Relaxed structures: BaRhPdBi2

In BaRhPdBi2, one Bi atom in 12 (5-fold site) was replaced by Si or Sb. All runs used one cell of 30 atoms, in which the atoms and the lattice relaxed.

BaRhPdBi2 (P-1), relaxed in r2SCAN:
{"group": "P-1", "cell": {"a": 4.912, "b": 4.949, "c": 10.585, "alpha": 91.32, "beta": 90.44, "gamma": 90.06}, "sites": [["Ba", "2i", 0.2474, 0.2415, 0.2446], ["Bi", "2i", 0.2492, 0.7519, 0.5003], ["Bi", "2i", 0.2604, 0.2823, 0.8751], ["Pd", "2i", 0.235, 0.7994, 0.001], ["Rh", "2i", 0.2525, 0.2575, 0.6181]]}

BaRhPdBi2 (P-1), relaxed in PBEsol:
{"group": "P-1", "cell": {"a": 4.841, "b": 4.892, "c": 10.525, "alpha": 91.57, "beta": 90.35, "gamma": 90.18}, "sites": [["Ba", "2i", 0.2472, 0.2387, 0.2456], ["Bi", "2i", 0.2497, 0.752, 0.5003], ["Bi", "2i", 0.2575, 0.2898, 0.8766], ["Pd", "2i", 0.2404, 0.8066, 0.0018], ["Rh", "2i", 0.2518, 0.2591, 0.6208]]}

BaRhPdBi2 (P-1), relaxed in HSE06:
{"group": "P-1", "cell": {"a": 4.904, "b": 4.924, "c": 10.511, "alpha": 91.13, "beta": 90.51, "gamma": 90.29}, "sites": [["Ba", "2i", 0.2471, 0.2434, 0.246], ["Bi", "2i", 0.2491, 0.752, 0.5], ["Bi", "2i", 0.2611, 0.2773, 0.8747], ["Pd", "2i", 0.2341, 0.7921, 0.0005], ["Rh", "2i", 0.2527, 0.2564, 0.6152]]}

Si substituting for Bi (5-fold site) in BaRhPdBi2 (P-1), 1 in 12, relaxed in r2SCAN:
30
Lattice="-4.9173 4.9197 -0.06 -4.9103 -9.8321 -0.037 4.774 -0.0189 10.4877" pbc="T T T"
Bi -6.19 -3.723 1.241
Bi -6.167 1.225 1.205
Bi -1.255 1.215 1.2
Ba -3.72 -6.153 2.486
Ba -3.729 -1.244 2.5
Ba -3.723 3.686 2.532
Rh -6.21 -3.702 3.943
Rh -1.266 1.239 3.937
Rh -1.292 -3.709 3.971
Bi -3.755 -3.71 5.242
Bi -1.306 -1.236 5.201
Bi -3.753 1.214 5.172
Bi -1.316 -6.154 5.274
Bi 1.152 1.246 5.296
Bi -1.274 3.679 5.261
Rh -3.768 -1.233 6.455
Rh 1.141 -1.244 6.481
Rh -3.766 -6.144 6.708
Ba -1.315 -8.599 7.919
Ba -1.317 -3.681 7.91
Ba -1.355 1.199 7.892
Si -3.814 -6.168 9.016
Bi 1.062 -6.202 9.236
Bi 1.207 -1.138 9.186
Pd -1.768 -6.157 10.304
Pd -3.815 -4.1 10.267
Pd 1.058 1.602 10.316
Pd 1.043 -3.626 10.434
Pd -1.296 -1.297 10.418
Pd 3.938 -1.281 10.354

Si substituting for Bi (5-fold site) in BaRhPdBi2 (P-1), 1 in 12, relaxed in PBEsol:
30
Lattice="-4.8549 4.8576 -0.0605 -4.8451 -9.7051 -0.0233 4.7043 -0.0299 10.4137" pbc="T T T"
Bi -6.125 -3.694 1.243
Bi -6.098 1.195 1.182
Bi -1.244 1.194 1.185
Ba -3.67 -6.076 2.491
Ba -3.686 -1.234 2.499
Ba -3.686 3.629 2.52
Rh -6.132 -3.657 3.908
Rh -1.282 -3.668 3.921
Rh -1.259 1.211 3.886
Bi -3.711 1.192 5.143
Bi -1.297 -6.077 5.245
Bi -3.708 -3.662 5.214
Bi -1.295 -1.227 5.173
Bi -1.264 3.623 5.218
Bi 1.13 1.223 5.254
Rh -3.722 -1.218 6.461
Rh 1.122 -1.233 6.463
Rh -3.72 -6.068 6.65
Ba -1.349 1.173 7.837
Ba -1.293 -8.486 7.86
Ba -1.303 -3.637 7.862
Si -3.773 -6.098 8.949
Bi 1.221 -1.092 9.137
Bi 1.038 -6.134 9.224
Pd -1.737 -6.097 10.238
Pd -3.78 -4.04 10.201
Pd 1.029 1.56 10.243
Pd 3.865 -1.283 10.281
Pd 0.998 -3.547 10.369
Pd -1.248 -1.319 10.353

Si substituting for Bi (5-fold site) in BaRhPdBi2 (P-1), 1 in 12, relaxed in HSE06:
30
Lattice="-4.9006 4.9015 -0.0596 -4.8877 -9.7901 -0.0495 4.7649 -0.0117 10.4293" pbc="T T T"
Bi -6.144 -3.688 1.218
Bi -6.131 1.235 1.207
Bi -1.245 1.216 1.179
Ba -3.698 -6.123 2.481
Ba -3.718 -1.24 2.495
Ba -3.699 3.685 2.521
Rh -6.181 -3.681 3.921
Rh -1.25 1.245 3.92
Rh -1.279 -3.687 3.962
Bi -3.731 1.217 5.129
Bi -1.312 -6.125 5.244
Bi -3.736 -3.699 5.211
Bi -1.294 -1.222 5.158
Bi -1.263 3.669 5.241
Bi 1.153 1.249 5.274
Rh -3.75 -1.224 6.381
Rh 1.138 -1.237 6.43
Rh -3.747 -6.114 6.684
Ba -1.295 -3.649 7.835
Ba -1.349 1.196 7.824
Ba -1.313 -8.57 7.854
Si -3.786 -6.129 8.982
Bi 1.182 -1.154 9.14
Bi 1.051 -6.183 9.159
Pd -1.726 -6.107 10.232
Pd -3.773 -4.044 10.193
Pd 3.915 -1.266 10.293
Pd 1.065 1.585 10.254
Pd 1.083 -3.654 10.368
Pd -1.337 -1.251 10.351

Sb substituting for Bi (5-fold site) in BaRhPdBi2 (P-1), 1 in 12, relaxed in r2SCAN:
30
Lattice="-4.908 4.9204 0.0112 -4.9165 -9.8497 -0.1094 4.7202 0.0904 10.6037" pbc="T T T"
Pd -3.825 -3.891 -0.051
Pd -6.012 -1.031 -0.045
Bi -1.376 -3.566 1.312
Bi -6.241 -3.539 1.269
Bi -1.307 1.318 1.277
Ba -3.778 -6.111 2.509
Ba -3.755 -1.154 2.55
Ba -3.726 3.725 2.593
Rh -6.234 -3.638 3.978
Rh -1.322 -3.637 4.015
Rh -1.318 1.295 4.012
Bi -6.226 -6.109 5.211
Bi -1.328 -6.108 5.243
Bi -3.787 -3.662 5.249
Bi -1.316 -1.174 5.264
Bi -3.779 1.266 5.286
Bi 1.123 1.273 5.312
Rh -3.785 -6.132 6.527
Rh -3.781 -1.208 6.52
Rh 1.128 -1.198 6.552
Ba -1.353 -8.591 7.925
Ba -1.351 -3.642 7.956
Ba -1.362 1.269 7.997
Sb -3.754 -6.201 9.129
Bi -3.809 -1.303 9.247
Bi 1.172 -1.227 9.285
Pd -1.43 -5.851 10.465
Pd -3.929 -3.91 10.496
Pd 0.851 1.291 10.533
Pd 3.765 -1.047 10.57

Sb substituting for Bi (5-fold site) in BaRhPdBi2 (P-1), 1 in 12, relaxed in PBEsol:
30
Lattice="-4.8413 4.8572 0.0272 -4.8656 -9.7395 -0.1229 4.6484 0.1163 10.5185" pbc="T T T"
Pd -3.791 -3.877 -0.052
Bi -6.179 -3.47 1.248
Bi -1.303 1.326 1.248
Bi -1.385 -3.497 1.292
Ba -3.748 -6.029 2.492
Ba -3.719 -1.126 2.543
Ba -3.682 3.69 2.59
Rh -6.168 -3.587 3.926
Rh -1.317 -3.58 3.961
Rh -1.312 1.293 3.953
Bi -6.164 -6.035 5.165
Bi -1.323 -6.027 5.195
Bi -3.751 -3.611 5.208
Bi -1.307 -1.148 5.225
Bi -3.735 1.259 5.256
Bi 1.101 1.268 5.27
Rh -3.749 -6.059 6.484
Rh -3.738 -1.19 6.5
Rh 1.109 -1.175 6.529
Ba -1.352 -8.487 7.84
Ba -1.34 -3.592 7.883
Ba -1.347 1.262 7.935
Sb -3.706 -6.139 9.06
Bi -3.763 -1.305 9.194
Bi 1.16 -1.216 9.232
Pd -1.413 -5.738 10.377
Pd -3.9 -3.865 10.412
Pd 3.711 -0.993 10.478
Pd -1.286 -0.879 10.476
Pd 0.813 1.271 10.459

Sb substituting for Bi (5-fold site) in BaRhPdBi2 (P-1), 1 in 12, relaxed in HSE06:
30
Lattice="-4.8847 4.89 0.0048 -4.9221 -9.8176 -0.1001 4.71 0.0886 10.5363" pbc="T T T"
Pd -6.007 -1.068 -0.045
Bi -6.227 -3.559 1.262
Bi -1.364 -3.57 1.303
Bi -1.294 1.295 1.275
Ba -3.774 -6.099 2.512
Ba -3.744 -1.172 2.549
Ba -3.708 3.695 2.587
Rh -6.22 -3.642 3.978
Rh -1.324 -3.632 4.012
Rh -1.308 1.282 4.018
Bi -6.219 -6.099 5.187
Bi -1.336 -6.089 5.215
Bi -3.782 -3.661 5.216
Bi -1.315 -1.178 5.232
Bi -3.766 1.247 5.246
Bi 1.125 1.266 5.277
Rh -3.785 -6.115 6.467
Rh -3.774 -1.213 6.45
Rh 1.121 -1.196 6.481
Ba -1.366 -8.556 7.866
Ba -1.355 -3.633 7.894
Ba -1.353 1.259 7.929
Sb -3.764 -6.173 9.075
Bi -3.806 -1.3 9.188
Bi 1.164 -1.212 9.224
Pd -1.445 -5.87 10.409
Pd -3.922 -3.886 10.428
Pd 0.9 -3.765 10.484
Pd 3.739 -1.06 10.504
Pd 0.877 1.297 10.467
